Relaxed structures from a DFT study of these cases:
- bulk tetragonal (P4mm) BaTiO3; stress-free
- bulk CsCl-type NiAl; stress-free
- a shorted capacitor of tetragonal (P4mm) BaTiO3 (001) between Ni-ended NiAl(001) electrodes; 16 cation planes thick, ending in TiO2 below and BaO above, CsCl-type NiAl strained to fit the film, abrupt single-domain model

They can include metastable forms, forms that only their symmetry keeps from distorting, and reference structures, such as a clean host or a free molecule. Many lattices were held, and may come from another functional. Learned potentials proposed many of the starting structures, and made any amorphous part.

A periodic stack of film and electrode (6 Al, 8 Ba, 8 Ni, 24 O and 8 Ti atoms), relaxed in r2SCAN+rVV10 with its third lattice vector free:
54
Lattice="3.9652 0 0 0 3.9652 0 0 1.9826 43.7426" pbc="T T T"
Ba 0 0 0.003
O 0 1.983 1.967
O 1.983 3.965 1.967
Ti 1.983 1.983 2.111
O 1.983 1.983 3.949
Ba 0 3.965 4.074
O 0 1.983 6.033
O 1.983 3.965 6.033
Ti 1.983 1.983 6.173
O 1.983 1.983 8.011
Ba 0 3.965 8.136
O 0 1.983 10.097
O 1.983 3.965 10.096
Ti 1.983 1.983 10.236
O 1.983 1.983 12.074
Ba 0 3.965 12.198
O 0 1.983 14.156
O 1.983 3.965 14.156
Ti 1.983 1.983 14.296
O 1.983 1.983 16.133
Ba 0 3.965 16.258
O 0 1.983 18.215
O 1.983 3.965 18.215
Ti 1.983 1.983 18.355
O 1.983 1.983 20.192
Ba 0 3.965 20.318
O 0 1.983 22.278
O 1.983 3.965 22.278
Ti 1.983 1.983 22.418
O 1.983 1.983 24.251
Ba 0 3.965 24.378
O 0 1.983 26.363
O 1.983 3.965 26.363
Ti 1.983 1.983 26.498
O 1.983 1.983 28.305
Ba 0 3.965 28.425
Ni 1.983 1.983 31.175
Ni 0 3.965 31.313
Al 0 1.983 32.587
Al 1.983 3.965 32.587
Ni 1.983 1.983 34.118
Ni 0 3.965 34.124
Al 0 1.983 35.547
Al 1.983 3.965 35.549
Ni 1.983 1.983 37.017
Ni 0 3.965 37.009
Al 0 1.983 38.442
Al 1.983 3.965 38.439
Ni 1.983 1.983 39.781
Ni 0 3.965 39.778
O 1.983 1.983 41.672
O 0 3.965 41.668
Ti 1.983 3.965 41.789
O 1.983 3.965 43.633

A periodic stack of film and electrode (6 Al, 8 Ba, 8 Ni, 24 O and 8 Ti atoms), relaxed in r2SCAN+rVV10 with its third lattice vector free:
54
Lattice="3.9652 0 0 0 3.9652 0 0 -1.9826 43.665" pbc="T T T"
Ba 0 0 0.158
O 1.983 1.983 0.265
Ti 1.983 1.983 2.074
O 1.983 0 2.211
O 0 1.983 2.21
Ba 0 0 4.197
O 1.983 1.983 4.321
Ti 1.983 1.983 6.157
O 1.983 0 6.295
O 0 1.983 6.294
Ba 0 0 8.257
O 1.983 1.983 8.381
Ti 1.983 1.983 10.219
O 1.983 0 10.358
O 0 1.983 10.357
Ba 0 0 12.318
O 1.983 1.983 12.442
Ti 1.983 1.983 14.281
O 1.983 0 14.42
O 0 1.983 14.42
Ba 0 0 16.379
O 1.983 1.983 16.503
Ti 1.983 1.983 18.342
O 1.983 0 18.48
O 0 1.983 18.48
Ba 0 0 20.439
O 1.983 1.983 20.562
Ti 1.983 1.983 22.401
O 1.983 0 22.54
O 0 1.983 22.54
Ba 0 0 24.499
O 1.983 1.983 24.621
Ti 1.983 1.983 26.462
O 1.983 0 26.603
O 0 1.983 26.602
Ba 0 0 28.565
O 1.983 1.983 28.673
Ti 1.983 1.983 30.518
O 1.983 0 30.635
O 0 1.983 30.639
Ni 1.983 0 32.526
Ni 0 1.983 32.529
Al 0 0 33.862
Al 1.983 1.983 33.864
Ni 1.983 0 35.285
Ni 0 1.983 35.293
Al 0 0 36.753
Al 1.983 1.983 36.751
Ni 1.983 0 38.18
Ni 0 1.983 38.174
Al 0 0 39.709
Al 1.983 1.983 39.709
Ni 0 1.983 40.975
Ni 1.983 0 41.13
